Relaxed structures from a DFT study of CH3C(C)CH adsorbed on W(110)

They can include metastable forms and reference structures, such as a clean host or a free molecule. Learned potentials proposed many of the starting structures, and made any amorphous part.

A slab (C4H4W64), relaxed in rev-vdW-DF2 with the first 32 atoms held:
72
Lattice="10.9878 0 0 -3.6626 10.3594 0 0 0 25" pbc="T T F"
W 0 0 6
W 2.747 0 6
W 5.494 0 6
W 8.241 0 6
W -0.916 2.59 6
W 1.831 2.59 6
W 4.578 2.59 6
W 7.325 2.59 6
W -1.831 5.18 6
W 0.916 5.18 6
W 3.663 5.18 6
W 6.41 5.18 6
W -2.747 7.769 6
W 0 7.769 6
W 2.747 7.769 6
W 5.494 7.769 6
W 0.916 1.295 8.243
W 3.663 1.295 8.243
W 6.41 1.295 8.243
W 9.156 1.295 8.243
W 0 3.885 8.243
W 2.747 3.885 8.243
W 5.494 3.885 8.243
W 8.241 3.885 8.243
W -0.916 6.475 8.243
W 1.831 6.475 8.243
W 4.578 6.475 8.243
W 7.325 6.475 8.243
W -1.831 9.064 8.243
W 0.916 9.064 8.243
W 3.663 9.064 8.243
W 6.41 9.064 8.243
W 3.691 5.207 10.44
W 2.738 0.005 10.499
W 5.476 0.007 10.495
W -0.909 2.58 10.514
W 1.82 2.594 10.492
W 4.57 2.597 10.498
W 7.323 2.585 10.49
W -1.815 5.169 10.502
W 0.93 5.182 10.489
W 6.421 5.177 10.488
W -2.742 7.764 10.489
W -0.002 7.768 10.49
W 2.741 7.777 10.492
W 5.499 7.773 10.492
W 7.315 10.35 10.482
W 4.559 10.354 10.478
W 1.825 6.479 12.646
W 4.575 6.476 12.634
W 3.657 9.072 12.648
W 0.899 1.196 12.716
W 3.653 1.278 12.687
W 6.395 1.305 12.653
W 9.137 1.289 12.68
W 2.79 3.929 12.66
W 5.51 3.884 12.659
W 8.194 3.922 12.659
W -0.902 6.437 12.666
W 7.33 6.472 12.663
W -1.846 9.039 12.661
W 6.406 9.037 12.651
W 0.897 9.078 12.659
W -0.036 3.879 12.783
C 1.658 2.873 13.93
C -0.605 2.111 14.233
C 0.555 2.721 14.827
H 9.563 1.869 14.948
C 0.625 3.087 16.284
H 1.295 3.947 16.424
H -0.372 3.33 16.679
H 1.031 2.241 16.863

A slab (C4H4W64), relaxed in rev-vdW-DF2 with the first 32 atoms held:
72
Lattice="10.9878 0 0 -3.6626 10.3594 0 0 0 25" pbc="T T F"
W 0 0 6
W 2.747 0 6
W 5.494 0 6
W 8.241 0 6
W -0.916 2.59 6
W 1.831 2.59 6
W 4.578 2.59 6
W 7.325 2.59 6
W -1.831 5.18 6
W 0.916 5.18 6
W 3.663 5.18 6
W 6.41 5.18 6
W -2.747 7.769 6
W 0 7.769 6
W 2.747 7.769 6
W 5.494 7.769 6
W 0.916 1.295 8.243
W 3.663 1.295 8.243
W 6.41 1.295 8.243
W 9.156 1.295 8.243
W 0 3.885 8.243
W 2.747 3.885 8.243
W 5.494 3.885 8.243
W 8.241 3.885 8.243
W -0.916 6.475 8.243
W 1.831 6.475 8.243
W 4.578 6.475 8.243
W 7.325 6.475 8.243
W -1.831 9.064 8.243
W 0.916 9.064 8.243
W 3.663 9.064 8.243
W 6.41 9.064 8.243
W 7.342 2.626 10.44
W 8.239 0.014 10.489
W -0.907 2.587 10.492
W 1.844 2.575 10.494
W 4.588 2.585 10.498
W -1.83 5.186 10.491
W 0.917 5.159 10.478
W 3.659 5.176 10.49
W 6.403 5.19 10.487
W -0.006 7.757 10.482
W 2.736 7.773 10.514
W 5.478 7.781 10.502
W 8.234 7.772 10.489
W -0.908 10.352 10.499
W 1.839 10.35 10.492
W 7.325 10.357 10.49
W 9.163 1.291 12.646
W 0.009 3.882 12.648
W 8.244 3.882 12.633
W 0.935 1.282 12.659
W 3.65 1.28 12.687
W 6.437 1.35 12.659
W 2.761 3.874 12.653
W 5.488 3.9 12.659
W 4.629 6.443 12.659
W -0.94 6.462 12.651
W 1.832 6.455 12.68
W 7.321 6.478 12.663
W -1.85 9.042 12.661
W 0.828 9.014 12.716
W 6.37 9.064 12.666
W 3.669 9.028 12.782
C 2.159 10.29 13.93
C 2.194 7.903 14.235
C 2.39 9.2 14.826
H 2.243 7.05 14.95
C 2.726 9.391 16.279
H 3.321 10.304 16.411
H 3.285 8.529 16.672
H 1.801 9.502 16.868

A slab (C4H4W64), relaxed in rev-vdW-DF2 with the first 32 atoms held:
72
Lattice="10.9878 0 0 -3.6626 10.3594 0 0 0 25" pbc="T T F"
W 0 0 6
W 2.747 0 6
W 5.494 0 6
W 8.241 0 6
W -0.916 2.59 6
W 1.831 2.59 6
W 4.578 2.59 6
W 7.325 2.59 6
W -1.831 5.18 6
W 0.916 5.18 6
W 3.663 5.18 6
W 6.41 5.18 6
W -2.747 7.769 6
W 0 7.769 6
W 2.747 7.769 6
W 5.494 7.769 6
W 0.916 1.295 8.243
W 3.663 1.295 8.243
W 6.41 1.295 8.243
W 9.156 1.295 8.243
W 0 3.885 8.243
W 2.747 3.885 8.243
W 5.494 3.885 8.243
W 8.241 3.885 8.243
W -0.916 6.475 8.243
W 1.831 6.475 8.243
W 4.578 6.475 8.243
W 7.325 6.475 8.243
W -1.831 9.064 8.243
W 0.916 9.064 8.243
W 3.663 9.064 8.243
W 6.41 9.064 8.243
W -0.001 0.008 10.488
W 2.748 0.001 10.488
W 8.233 0.005 10.503
W -0.906 2.602 10.48
W 1.834 2.591 10.483
W 4.587 2.584 10.498
W 7.337 2.592 10.507
W -1.816 5.186 10.481
W 0.922 5.182 10.492
W 3.665 5.18 10.486
W 6.415 5.182 10.49
W -2.744 7.77 10.486
W 0.002 7.768 10.496
W 2.754 7.769 10.494
W 5.493 7.77 10.479
W 1.823 10.347 10.466
W 3.66 1.291 12.645
W 7.323 6.481 12.638
W 6.427 9.045 12.642
W 0.91 9.063 12.64
W 9.211 1.247 12.744
W 0.925 1.291 12.655
W 6.398 1.282 12.706
W -0.007 3.866 12.653
W 2.751 3.882 12.657
W 5.441 3.945 12.725
W 8.243 3.876 12.701
W -0.91 6.454 12.653
W 1.833 6.473 12.661
W 4.58 6.49 12.662
W 3.671 9.038 12.662
W -1.823 9.055 12.657
C 6.788 3.021 13.998
C 7.915 0.922 14.432
C 6.992 1.915 14.891
H 8.019 0.043 15.092
H 5.201 2.232 16.05
C 6.195 1.775 16.159
H 6.085 0.722 16.453
H 6.716 2.306 16.973

A slab (C4H4W64), relaxed in rev-vdW-DF2 with the first 32 atoms held:
72
Lattice="10.9878 0 0 -3.6626 10.3594 0 0 0 25" pbc="T T F"
W 0 0 6
W 2.747 0 6
W 5.494 0 6
W 8.241 0 6
W -0.916 2.59 6
W 1.831 2.59 6
W 4.578 2.59 6
W 7.325 2.59 6
W -1.831 5.18 6
W 0.916 5.18 6
W 3.663 5.18 6
W 6.41 5.18 6
W -2.747 7.769 6
W 0 7.769 6
W 2.747 7.769 6
W 5.494 7.769 6
W 0.916 1.295 8.243
W 3.663 1.295 8.243
W 6.41 1.295 8.243
W 9.156 1.295 8.243
W 0 3.885 8.243
W 2.747 3.885 8.243
W 5.494 3.885 8.243
W 8.241 3.885 8.243
W -0.916 6.475 8.243
W 1.831 6.475 8.243
W 4.578 6.475 8.243
W 7.325 6.475 8.243
W -1.831 9.064 8.243
W 0.916 9.064 8.243
W 3.663 9.064 8.243
W 6.41 9.064 8.243
W 8.212 7.742 10.44
W 5.487 0.01 10.514
W 8.242 0.005 10.49
W -0.897 2.582 10.495
W 1.841 2.585 10.5
W 4.588 2.6 10.482
W 7.345 2.595 10.478
W -1.825 5.172 10.492
W 0.917 5.181 10.49
W 3.658 5.185 10.489
W 6.404 5.176 10.491
W -0.014 7.767 10.489
W 2.73 7.781 10.502
W 5.482 7.772 10.488
W -3.654 10.352 10.498
W -0.904 10.355 10.492
W 8.247 3.877 12.648
W -0.909 6.469 12.646
W 7.328 6.472 12.633
W 0.926 1.311 12.688
W 6.429 1.301 12.68
W 9.171 1.285 12.653
W 3.68 1.395 12.716
W 0.019 3.871 12.659
W 2.762 3.911 12.662
W 5.498 3.913 12.651
W 1.818 6.513 12.666
W 4.574 6.477 12.663
W -1.875 9.019 12.659
W 3.709 9.027 12.659
W 6.393 9.065 12.659
W 0.951 9.07 12.783
C -0.746 10.08 13.928
C 5.182 0.477 14.233
C 0.359 10.225 14.825
H 6.002 0.717 14.949
C 0.288 9.851 16.28
H -0.385 8.994 16.416
H 1.285 9.604 16.673
H 3.547 0.335 16.864

A slab (C4H4W64), relaxed in rev-vdW-DF2 with the first 32 atoms held:
72
Lattice="10.9878 0 0 -3.6626 10.3594 0 0 0 25" pbc="T T F"
W 0 0 6
W 2.747 0 6
W 5.494 0 6
W 8.241 0 6
W -0.916 2.59 6
W 1.831 2.59 6
W 4.578 2.59 6
W 7.325 2.59 6
W -1.831 5.18 6
W 0.916 5.18 6
W 3.663 5.18 6
W 6.41 5.18 6
W -2.747 7.769 6
W 0 7.769 6
W 2.747 7.769 6
W 5.494 7.769 6
W 0.916 1.295 8.243
W 3.663 1.295 8.243
W 6.41 1.295 8.243
W 9.156 1.295 8.243
W 0 3.885 8.243
W 2.747 3.885 8.243
W 5.494 3.885 8.243
W 8.241 3.885 8.243
W -0.916 6.475 8.243
W 1.831 6.475 8.243
W 4.578 6.475 8.243
W 7.325 6.475 8.243
W -1.831 9.064 8.243
W 0.916 9.064 8.243
W 3.663 9.064 8.243
W 6.41 9.064 8.243
W 5.487 0.005 10.509
W 8.237 0.002 10.488
W -0.913 2.591 10.479
W 1.822 2.597 10.483
W 4.586 2.589 10.5
W 7.339 2.601 10.47
W -1.818 5.183 10.49
W 0.924 5.18 10.495
W 3.673 5.176 10.506
W 6.425 5.183 10.476
W 0.012 7.769 10.5
W 2.741 7.769 10.498
W 5.491 7.767 10.491
W 8.24 7.763 10.495
W -0.922 10.338 10.469
W 7.321 10.356 10.482
W 3.53 1.249 12.639
W 0.874 1.287 12.637
W 8.271 3.876 12.643
W 7.327 6.449 12.645
W 4.577 6.475 12.644
W -1.835 9.045 12.641
W 6.495 1.28 12.715
W 9.153 1.289 12.66
W 5.505 3.831 12.705
W 0.002 3.882 12.663
W -0.895 6.488 12.663
W 1.838 6.5 12.668
W 3.718 9.03 12.663
W 0.933 9.113 12.727
W 6.419 9.057 12.658
W 2.719 3.893 12.758
C 4.026 2.917 13.968
C 5.034 0.579 14.143
C 5.079 2.064 14.529
H 1.449 10.284 15.027
C 5.638 2.372 15.907
H 5.828 3.448 16.016
H 6.577 1.823 16.075
H 4.911 2.072 16.681
